Relaxed structures from a DFT study of the fcc Cu(111) / C40 VSi2(0001) junction

They can include metastable forms and reference structures, such as a clean host or a free molecule. Learned potentials proposed many of the starting structures, and made any amorphous part.

The stack (15 Cu, 10 Si and 5 V atoms), relaxed in r2SCAN under constraints:
30
Lattice="4.4545 0 0 -2.2273 3.8577 0 0 0 32" pbc="T T F"
Cu 2.97 0 6.5
Cu 0.742 1.286 6.5
Cu -1.485 2.572 6.5
Cu 1.485 0 8.539
Cu -0.742 1.286 8.539
Cu 1.485 2.572 8.539
Cu 2.234 1.278 10.57
Cu 0.008 2.565 10.569
Cu -2.221 3.854 10.574
Cu 0.757 1.283 12.619
Cu -1.474 2.562 12.603
Cu 0.749 3.847 12.62
Cu -0.743 1.291 14.651
Cu 1.498 2.547 14.669
Cu -0.723 3.837 14.664
Si 2.208 1.329 16.663
Si -0.019 2.608 16.663
V -0.028 0.049 16.848
V 3.267 2.05 18.844
Si 1.083 0.751 18.868
Si 1.007 3.339 18.867
Si 3.267 0.743 20.984
V 1.058 2.041 20.992
Si -1.155 3.338 20.98
V -0.057 0.108 23.108
Si 2.17 1.367 23.108
Si -0.057 2.707 23.108
Si 1.08 0.738 25.229
V -1.171 2.037 25.229
Si 1.033 3.337 25.229

The stack (15 Cu, 10 Si and 5 V atoms), relaxed in r2SCAN under constraints:
30
Lattice="4.4545 0 0 -2.2273 3.8577 0 0 0 32" pbc="T T F"
Cu 2.97 0 6.5
Cu 0.742 1.286 6.5
Cu -1.485 2.572 6.5
Cu 1.485 0 8.539
Cu -0.742 1.286 8.539
Cu 1.485 2.572 8.539
Cu 0.007 0.01 10.567
Cu 2.222 1.288 10.568
Cu 0.006 2.568 10.578
Cu 2.977 0.012 12.599
Cu 0.746 1.292 12.638
Cu 2.962 2.58 12.6
Cu 3.696 1.303 14.664
Cu 1.479 2.596 14.671
Cu -0.736 3.849 14.653
Si 2.99 2.532 16.664
Si 0.764 3.811 16.665
V 0.772 1.235 16.855
V -0.296 3.091 18.846
Si 4.114 0.531 18.873
Si 1.964 1.802 18.871
Si 1.93 0.539 20.987
Si -0.329 1.803 20.984
V 1.913 3.1 20.995
V 0.8 1.174 23.111
Si 3.027 2.432 23.111
Si 0.8 3.773 23.111
Si 4.117 0.544 25.232
Si 1.937 1.803 25.232
V -0.314 3.103 25.232

The stack (15 Cu, 10 Si and 5 V atoms), relaxed in r2SCAN under constraints:
30
Lattice="4.4545 0 0 -2.2273 3.8577 0 0 0 32" pbc="T T F"
Cu 2.97 0 6.5
Cu 0.742 1.286 6.5
Cu -1.485 2.572 6.5
Cu 1.485 0 8.539
Cu -0.742 1.286 8.539
Cu 1.485 2.572 8.539
Cu 0.01 0 10.569
Cu 2.228 1.281 10.566
Cu -0.002 2.582 10.574
Cu 2.974 0.012 12.622
Cu 0.745 1.296 12.605
Cu -1.487 2.576 12.621
Cu -0.008 0.022 14.668
Cu 2.224 1.311 14.675
Cu 0.009 2.568 14.656
Si -0.715 1.248 16.666
Si 1.512 2.528 16.666
V -0.707 3.809 16.851
V 0.453 1.808 18.847
Si 2.712 0.518 18.87
Si 2.636 3.106 18.871
Si 0.42 0.519 20.983
V 2.662 1.816 20.994
Si 0.452 3.114 20.987
Si 3.776 1.15 23.11
Si 1.549 2.49 23.11
V -0.678 3.749 23.11
Si 2.686 0.52 25.232
V 0.435 1.82 25.232
Si 2.639 3.119 25.232

The stack (15 Cu, 10 Si and 5 V atoms), relaxed in r2SCAN under constraints:
30
Lattice="4.4545 0 0 -2.2273 3.8577 0 0 0 32" pbc="T T F"
Cu 2.97 0 6.5
Cu 0.742 1.286 6.5
Cu -1.485 2.572 6.5
Cu 1.485 0 8.539
Cu -0.742 1.286 8.539
Cu 1.485 2.572 8.539
Cu 2.231 1.285 10.571
Cu -0.001 2.574 10.572
Cu 2.227 3.854 10.572
Cu 0.745 1.284 12.602
Cu -1.48 2.573 12.62
Cu 0.747 3.856 12.619
Cu -0.719 1.284 14.663
Cu 1.465 2.58 14.66
Cu -0.763 3.844 14.669
Si 0.055 0.023 16.718
Si 0.062 2.588 16.716
V 2.292 1.309 16.797
Si 2.384 0.041 18.931
V 0.155 1.312 18.928
Si 2.381 2.577 18.928
Si 0.139 0.016 21.074
V 2.396 1.312 21.128
Si 0.2 2.606 21.074
Si 3.512 0.645 23.217
Si 1.285 1.986 23.217
V -0.942 3.244 23.217
Si 2.422 0.016 25.338
V 0.172 1.316 25.338
Si 2.375 2.615 25.338

The stack (15 Cu, 10 Si and 5 V atoms, net moment 2.8 μB), relaxed in r2SCAN under constraints:
30
Lattice="4.4545 0 0 -2.2273 3.8577 0 0 0 32" pbc="T T F"
Cu 2.97 0 6.5
Cu 0.742 1.286 6.5
Cu -1.485 2.572 6.5
Cu 1.485 0 8.539
Cu -0.742 1.286 8.539
Cu 1.485 2.572 8.539
Cu 0.002 0.002 10.574
Cu 2.23 1.283 10.57
Cu 0.005 2.57 10.569
Cu 0.752 1.293 12.618
Cu -1.482 2.572 12.602
Cu 0.742 3.855 12.62
Cu -0.754 1.308 14.647
Cu 1.485 2.559 14.672
Cu -0.734 3.852 14.662
Si 2.203 1.348 16.674
Si -0.028 2.628 16.672
V -0.035 0.069 16.845
Si 1.089 0.746 18.873
V -1.178 2.041 18.854
Si 1.015 3.335 18.872
Si 3.268 0.738 20.992
V 1.058 2.038 20.998
Si -1.153 3.337 20.989
V -0.056 0.108 23.119
Si 2.171 1.367 23.119
Si -0.056 2.707 23.119
Si 1.081 0.737 25.24
V -1.17 2.037 25.24
Si 1.034 3.336 25.24

The stack (15 Cu, 10 Si and 5 V atoms, net moment 2.9 μB), relaxed in r2SCAN under constraints:
30
Lattice="4.4545 0 0 -2.2273 3.8577 0 0 0 32" pbc="T T F"
Cu 2.97 0 6.5
Cu 0.742 1.286 6.5
Cu -1.485 2.572 6.5
Cu 1.485 0 8.539
Cu -0.742 1.286 8.539
Cu 1.485 2.572 8.539
Cu 0.011 0.005 10.567
Cu 2.225 1.283 10.568
Cu 0.009 2.563 10.577
Cu 2.984 0.001 12.599
Cu 0.753 1.283 12.64
Cu 2.968 2.569 12.599
Cu -0.726 3.83 14.649
Cu 3.703 1.288 14.664
Cu 1.491 2.584 14.674
Si 3.001 2.512 16.675
Si 0.769 3.793 16.676
V 0.78 1.215 16.853
Si 4.108 0.541 18.878
Si 1.956 1.81 18.876
V -0.307 3.104 18.856
Si 1.931 0.549 20.996
Si -0.329 1.808 20.994
V 1.914 3.107 21.002
V 0.8 1.179 23.124
Si 3.027 2.438 23.124
Si 0.8 3.778 23.124
Si 4.117 0.55 25.245
Si 1.937 1.809 25.245
V -0.313 3.108 25.245

One of the parted halves (15 Cu atoms), relaxed in r2SCAN with the first 6 atoms held:
15
Lattice="4.4545 0 0 -2.2273 3.8577 0 0 0 32" pbc="T T F"
Cu 2.97 0 6.5
Cu 0.742 1.286 6.5
Cu -1.485 2.572 6.5
Cu 1.485 0 8.539
Cu -0.742 1.286 8.539
Cu 1.485 2.572 8.539
Cu 0 0 10.574
Cu 2.227 1.286 10.574
Cu 0 2.572 10.574
Cu 2.97 0.001 12.61
Cu 0.743 1.286 12.609
Cu -1.484 2.573 12.61
Cu 1.477 0.001 14.624
Cu 3.705 1.286 14.623
Cu 1.476 2.571 14.623

One of the parted halves (10 Si and 5 V atoms), relaxed in r2SCAN with the first 6 atoms held:
15
Lattice="4.4545 0 0 -2.2273 3.8577 0 0 0 32" pbc="T T F"
V -0.056 0.108 23.119
Si 2.171 1.367 23.119
Si -0.056 2.707 23.119
Si 1.081 0.737 25.24
V -1.17 2.037 25.24
Si 1.034 3.336 25.24
Si 2.194 1.416 16.698
Si -0.076 2.649 16.698
V -0.055 0.103 16.832
Si 1.087 0.738 18.865
V -1.172 2.038 18.893
Si 1.025 3.336 18.865
Si 3.265 0.734 20.998
V 1.058 2.037 20.997
Si -1.15 3.34 20.998

One of the parted halves (10 Si and 5 V atoms, net moment 3.7 μB), relaxed in r2SCAN with the first 6 atoms held:
15
Lattice="4.4545 0 0 -2.2273 3.8577 0 0 0 32" pbc="T T F"
V -0.056 0.108 23.119
Si 2.171 1.367 23.119
Si -0.056 2.707 23.119
Si 1.081 0.737 25.24
V -1.17 2.037 25.24
Si 1.034 3.336 25.24
Si 2.196 1.415 16.709
Si -0.073 2.661 16.709
V -0.052 0.109 16.792
Si 1.09 0.743 18.864
V -1.166 2.039 18.882
Si 1.031 3.335 18.864
Si 3.264 0.736 20.995
V 1.059 2.038 20.996
Si -1.147 3.341 20.994
